Relaxed structures: P31c Si3N4(10-10) on P213 ZrOS(110)

1 cell of Si3N4(10-10) on 1 of ZrOS(110), with [0001] along [001]; the film is strained by +4.2% and +1.7% in the plane and −1.9% along its normal. The learned potential PET-MAD placed the film on the substrate, for up to three pairs of terminations. DFT then relaxed up to 6 Å on each side of the interface, with the rest of the substrate held and the rest of the film rigid, and the same atoms of each slab alone.

The interface (48 N, 20 O, 20 S, 36 Si and 20 Zr atoms), relaxed in r2SCAN+rVV10:
144
Lattice="5.708 0 0 0 8.0724 0 0 0 53.76" pbc="T T F"
S 5.125 6.307 7.173
S 0.274 2.587 7.667
O 2.346 5.165 7.945
Zr 4.727 0.52 8.192
O 3.213 1.991 8.485
Zr 3.85 4.045 8.504
Zr 1.07 5.971 9.216
O 0.639 8.054 9.214
Zr 1.822 1.511 9.919
O 5.167 4.804 9.882
S 3.314 7.425 9.971
S 2.386 4.021 10.614
S 5.21 2.026 11.221
O 2.308 1.268 11.935
Zr 4.704 4.633 11.928
S 0.479 6.715 11.931
Zr 3.876 0 12.504
O 3.394 6.054 12.695
O 0.54 4.036 13.186
Zr 1.022 2.018 13.377
O 5.168 0.764 13.95
S 3.327 3.367 13.95
Zr 1.832 5.482 13.95
S 2.381 0 14.618
S 5.235 6.054 15.299
Zr 4.686 0.572 15.968
S 0.473 2.687 15.968
O 2.314 5.291 15.968
Zr 3.876 4.036 16.54
O 3.394 2.018 16.732
O 0.54 0 17.222
Zr 1.022 6.054 17.414
Zr 1.832 1.446 17.986
O 5.168 4.8 17.986
S 3.327 7.404 17.986
S 2.381 4.036 18.655
S 5.235 2.018 19.335
O 2.314 1.254 20.004
Zr 4.686 4.609 20.004
S 0.473 6.723 20.004
Zr 3.876 0 20.576
O 3.394 6.054 20.768
O 0.54 4.036 21.258
Zr 1.019 2.012 21.459
O 5.167 0.765 22.027
S 3.331 3.35 22.031
Zr 1.829 5.482 21.987
S 2.371 0.019 22.686
S 5.277 6.06 23.38
O 2.367 5.31 23.951
Zr 4.69 0.561 24.069
S 0.47 2.671 24.112
Zr 3.868 4.028 24.627
O 3.463 1.988 24.895
Zr 1.13 6.053 25.415
O 0.418 0.016 25.531
S 3.228 7.417 25.916
Zr 1.857 1.374 26.157
O 5.028 5.206 26.183
S 2.282 3.971 26.491
Si 4.916 5.511 27.81
N 0.892 6.021 28.22
N 1.843 0.797 28.303
N 3.691 6.422 28.593
N 5.13 3.997 28.651
Si 2.095 7.211 28.691
N 2.273 3.404 29.155
Si 0.992 4.505 29.22
Si 2.105 1.766 29.755
Si 3.873 3.561 29.758
Si 3.845 6.494 30.342
N 3.799 1.912 30.368
N 2.279 7.264 30.483
N 5.205 7.43 30.84
N 0.917 4.923 30.889
N 3.868 4.874 30.908
N 0.822 2 30.978
Si 5.034 1.069 31.267
Si 0.945 6.58 31.363
Si 0.95 3.526 31.913
Si 3.836 4.539 32.566
N 2.374 3.633 32.907
N 5.23 3.565 32.926
N 4.761 0.844 32.984
N 0.883 6.679 33.096
N 3.733 6.093 33.4
Si 5.017 7.286 33.647
Si 5.028 2.244 34.021
Si 2.167 6.28 34.21
Si 2.161 3.253 34.586
N 0.885 2.05 34.831
N 3.709 2.595 35.111
N 1.882 4.873 35.215
N 2.364 7.602 35.348
N 5.226 7.692 35.33
Si 0.977 0.527 35.708
Si 3.818 7.556 36.324
Si 3.82 2.543 36.848
Si 2.203 5.108 36.902
N 3.75 5.954 37.108
N 0.978 0.87 37.41
N 3.833 0.875 37.4
N 2.376 3.404 37.388
N 5.23 3.404 37.421
N 0.896 5.958 37.716
Si 5.06 5.104 37.916
Si 0.965 2.54 37.959
Si 0.967 7.559 38.495
Si 3.83 0.534 39.101
N 5.212 7.601 39.462
N 2.378 7.692 39.485
N 4.734 4.871 39.602
N 0.853 2.597 39.694
N 3.733 2.056 39.981
Si 5.017 3.25 40.228
Si 5.028 6.28 40.603
Si 2.167 2.244 40.791
Si 2.161 7.289 41.167
N 0.885 6.086 41.413
N 3.709 6.631 41.693
N 1.882 0.837 41.797
N 2.37 3.561 41.876
N 5.231 3.624 41.908
Si 0.98 4.528 42.251
Si 3.796 3.511 42.88
Si 3.785 6.536 43.407
Si 2.175 1.095 43.536
N 3.677 2.03 43.823
N 1.012 4.867 43.927
N 3.78 4.881 43.919
N 2.344 7.417 43.933
N 5.129 7.217 44.209
N 0.934 1.943 44.442
Si 0.944 6.519 44.359
Si 4.92 1.792 45.118
Si 1.01 3.555 45.092
Si 3.911 4.471 45.586
N 5.172 3.419 45.818
Si 4.893 7.326 46.004
N 2.276 4.082 46.185
N 0.824 6.579 46.19
N 4.517 0.774 46.353
N 3.813 6.029 46.479
Si 2.162 5.724 46.602

The strained slab of P31c Si3N4(10-10) alone (48 N and 36 Si atoms), relaxed in r2SCAN+rVV10:
84
Lattice="5.708 0 0 0 8.0724 0 0 0 32" pbc="T T F"
Si 5.04 5.746 6.767
N 0.982 6.044 6.91
N 1.704 0.787 7.033
N 5.151 4.103 7.205
N 3.706 6.59 7.202
Si 2.075 7.331 7.392
N 2.341 3.437 7.577
Si 1.072 4.49 7.803
Si 2.096 1.808 8.271
Si 3.893 3.572 8.302
N 3.816 1.956 8.943
Si 3.84 6.522 9.026
N 2.302 7.221 9.182
N 0.94 4.894 9.476
N 3.888 4.87 9.482
N 5.228 7.429 9.462
N 0.848 2.051 9.557
Si 5.064 1.105 9.839
Si 0.953 6.549 9.989
Si 0.96 3.523 10.518
Si 3.847 4.533 11.154
N 2.387 3.639 11.506
N 5.242 3.575 11.532
N 4.79 0.852 11.567
N 0.879 6.65 11.71
N 3.744 6.094 11.995
Si 5.027 7.288 12.242
Si 5.039 2.246 12.617
Si 2.178 6.282 12.805
Si 2.172 3.254 13.181
N 0.896 2.052 13.427
N 3.719 2.597 13.707
N 1.892 4.874 13.811
N 2.375 7.604 13.944
N 5.236 7.694 13.926
Si 0.988 0.529 14.304
Si 3.829 7.557 14.92
Si 3.831 2.544 15.444
Si 2.213 5.109 15.498
N 3.76 5.956 15.704
N 0.988 0.872 16.005
N 3.844 0.876 15.995
N 2.386 3.406 15.984
N 5.24 3.406 16.017
N 0.906 5.959 16.311
Si 5.07 5.106 16.512
Si 0.975 2.542 16.555
Si 0.977 7.56 17.091
Si 3.84 0.535 17.697
N 5.222 7.602 18.058
N 2.389 7.694 18.081
N 4.745 4.873 18.198
N 0.863 2.599 18.29
N 3.744 2.058 18.577
Si 5.027 3.252 18.824
Si 5.039 6.282 19.198
Si 2.178 2.246 19.387
Si 2.172 7.29 19.763
N 0.896 6.088 20.009
N 3.719 6.633 20.289
N 1.892 0.838 20.393
N 2.38 3.563 20.472
N 5.241 3.625 20.504
Si 0.991 4.529 20.847
Si 3.807 3.513 21.476
Si 3.796 6.538 22.003
Si 2.185 1.096 22.132
N 3.687 2.031 22.419
N 1.022 4.868 22.523
N 3.791 4.883 22.515
N 2.355 7.419 22.529
N 5.139 7.219 22.805
N 0.945 1.944 23.038
Si 0.954 6.521 22.955
Si 4.931 1.794 23.713
Si 1.021 3.557 23.688
Si 3.921 4.473 24.182
N 5.182 3.42 24.414
Si 4.903 7.327 24.599
N 2.286 4.083 24.781
N 0.834 6.58 24.786
N 4.528 0.776 24.949
N 3.823 6.031 25.075
Si 2.172 5.725 25.198

The interface (48 N, 20 O, 20 S, 36 Si and 20 Zr atoms), relaxed in r2SCAN+rVV10:
144
Lattice="5.708 0 0 0 8.0724 0 0 0 53.76" pbc="T T F"
S 5.125 6.307 6.767
S 0.274 2.587 7.26
O 2.346 5.165 7.538
Zr 4.727 0.52 7.786
O 3.213 1.991 8.079
Zr 3.85 4.045 8.098
Zr 1.07 5.971 8.81
O 0.639 8.054 8.808
Zr 1.822 1.511 9.513
O 5.167 4.804 9.475
S 3.314 7.425 9.564
S 2.386 4.021 10.207
S 5.21 2.026 10.815
O 2.308 1.268 11.529
Zr 4.704 4.633 11.522
S 0.479 6.715 11.524
Zr 3.876 0 12.097
O 3.394 6.054 12.289
O 0.54 4.036 12.78
Zr 1.022 2.018 12.971
O 5.168 0.764 13.543
S 3.327 3.367 13.543
Zr 1.832 5.482 13.543
S 2.381 0 14.212
S 5.235 6.054 14.893
Zr 4.686 0.572 15.561
S 0.473 2.687 15.561
O 2.314 5.291 15.561
Zr 3.876 4.036 16.134
O 3.394 2.018 16.325
O 0.54 0 16.816
Zr 1.022 6.054 17.007
Zr 1.832 1.446 17.579
O 5.168 4.8 17.579
S 3.327 7.404 17.579
S 2.381 4.036 18.248
S 5.235 2.018 18.929
O 2.314 1.254 19.598
Zr 4.686 4.609 19.598
S 0.473 6.723 19.598
Zr 3.876 0 20.17
O 3.394 6.054 20.361
O 0.54 4.036 20.852
Zr 1.022 2.032 21.022
O 5.175 0.752 21.593
S 3.333 3.371 21.62
Zr 1.845 5.458 21.657
S 2.366 0.006 22.305
S 5.255 6.008 22.975
Zr 4.662 0.557 23.59
S 0.479 2.727 23.578
O 2.343 5.255 23.709
Zr 3.93 4.108 24.27
O 3.549 2.102 24.388
O 0.458 8.055 24.814
Zr 1.042 6.118 25.179
Zr 1.853 1.387 25.336
S 3.293 7.49 25.696
O 4.961 5.095 25.781
S 2.217 3.849 26.408
N 1.124 1.193 27.259
N 0.664 6.418 27.301
Si 5.192 5.175 27.527
N 5.127 3.48 27.719
Si 0.919 2.766 27.818
Si 0.955 7.843 28.184
Si 3.822 0.744 29.216
N 4.617 5.292 29.204
N 2.386 7.897 29.227
N 5.261 7.974 29.272
N 0.961 2.944 29.513
Si 5.008 3.606 29.649
N 3.706 2.324 29.749
Si 4.994 6.543 30.307
Si 2.165 2.53 30.604
Si 2.119 7.533 30.926
N 0.848 6.354 31.116
N 3.697 6.929 31.421
N 1.875 1.089 31.533
N 5.178 4.006 31.501
N 2.347 3.833 31.715
Si 0.933 4.82 32.002
Si 3.852 3.811 32.596
Si 2.216 1.348 33.204
Si 3.833 6.855 33.15
N 3.763 2.194 33.41
N 0.991 5.183 33.712
N 3.846 5.187 33.702
N 2.389 7.716 33.69
N 5.243 7.717 33.723
N 0.909 2.198 34.018
Si 5.073 1.344 34.219
Si 0.978 6.853 34.261
Si 0.979 3.799 34.798
Si 3.843 4.846 35.403
N 5.225 3.84 35.764
N 2.391 3.932 35.787
N 4.747 1.111 35.905
N 0.866 6.909 35.997
N 3.746 6.369 36.284
Si 5.03 7.562 36.53
Si 5.041 2.52 36.905
Si 2.18 6.556 37.093
Si 2.174 3.529 37.469
N 0.898 2.326 37.715
N 3.721 2.871 37.995
N 1.895 5.149 38.099
N 2.377 7.878 38.231
N 5.239 7.968 38.214
Si 0.99 0.804 38.592
Si 3.831 7.832 39.208
Si 3.833 2.819 39.732
Si 2.216 5.384 39.786
N 3.763 6.23 39.992
N 0.991 1.147 40.294
N 3.846 1.151 40.284
N 2.389 3.68 40.272
N 5.243 3.68 40.305
N 0.909 6.234 40.6
Si 0.978 2.817 40.843
Si 5.073 5.38 40.8
Si 0.979 7.835 41.38
Si 3.84 0.813 41.972
N 5.214 7.871 42.342
N 2.376 7.998 42.379
N 4.753 5.14 42.485
N 0.872 2.861 42.586
N 3.743 2.327 42.857
Si 5.013 3.503 43.104
Si 4.972 6.569 43.48
Si 2.207 2.519 43.708
Si 2.18 7.627 44.064
N 0.87 6.423 44.301
N 3.697 6.939 44.572
N 1.948 1.14 44.745
N 2.458 3.951 44.708
Si 1.035 4.802 44.745
N 5.305 3.931 44.76
Si 3.918 3.876 45.919
Si 2.799 1.188 46.286
Si 3.578 6.649 46.326
N 3.81 2.385 46.594
N 4.015 5.213 46.87
N 2.682 7.803 47.018

The strained slab of P31c Si3N4(10-10) alone (48 N and 36 Si atoms), relaxed in r2SCAN+rVV10:
84
Lattice="5.708 0 0 0 8.0724 0 0 0 33.6" pbc="T T F"
N 5.548 3.765 6.782
N 1.201 1.178 6.927
N 0.942 6.431 7.19
Si 0.733 2.607 7.465
Si 5.667 5.22 7.514
Si 1.072 7.913 7.88
Si 3.89 0.775 9.02
N 4.811 5.179 9.046
N 2.456 7.967 9.037
N 5.309 7.989 9.069
N 0.84 2.9 9.222
N 3.72 2.396 9.489
Si 5.03 3.594 9.728
Si 5.06 6.564 10.076
Si 2.12 2.529 10.312
Si 2.168 7.547 10.693
N 0.89 6.37 10.933
N 3.734 6.899 11.21
N 1.91 1.109 11.318
N 5.227 3.962 11.419
N 2.358 3.833 11.459
Si 0.983 4.851 11.814
Si 3.829 3.802 12.423
Si 3.841 6.859 12.947
Si 2.223 1.351 13.001
N 3.77 2.198 13.207
N 0.998 5.186 13.509
N 3.854 5.19 13.499
N 2.396 7.72 13.488
N 5.25 7.72 13.52
N 0.916 2.201 13.815
Si 5.08 1.348 14.016
Si 0.985 6.856 14.059
Si 0.987 3.802 14.595
Si 3.85 4.849 15.2
N 5.232 3.844 15.562
N 2.399 3.936 15.585
N 4.755 1.115 15.702
N 0.873 6.913 15.794
N 3.754 6.372 16.081
Si 5.037 7.566 16.328
Si 5.049 2.524 16.702
Si 2.188 6.56 16.891
Si 2.182 3.532 17.267
N 0.906 2.33 17.512
N 3.729 2.875 17.792
N 1.902 5.152 17.896
N 2.385 7.881 18.029
N 5.246 7.972 18.011
Si 0.997 0.807 18.39
Si 3.838 7.835 19.005
Si 3.841 2.822 19.529
Si 2.223 5.387 19.583
N 3.77 6.234 19.789
N 0.998 1.15 20.091
N 3.854 1.154 20.081
N 2.396 3.684 20.069
N 5.25 3.684 20.102
N 0.916 6.237 20.397
Si 0.985 2.82 20.64
Si 5.08 5.384 20.598
Si 0.987 7.838 21.177
Si 3.847 0.817 21.769
N 5.222 7.874 22.139
N 2.384 8.002 22.177
N 4.761 5.143 22.282
N 0.88 2.865 22.383
N 3.75 2.33 22.654
Si 5.021 3.507 22.901
Si 4.979 6.573 23.278
Si 2.215 2.522 23.505
Si 2.187 7.631 23.861
N 0.877 6.427 24.098
N 3.705 6.943 24.369
N 1.955 1.143 24.542
N 2.466 3.954 24.505
Si 1.042 4.805 24.543
N 5.313 3.934 24.557
Si 3.925 3.879 25.716
Si 2.807 1.192 26.084
Si 3.586 6.653 26.123
N 3.818 2.388 26.391
N 4.023 5.216 26.667
N 2.689 7.806 26.815
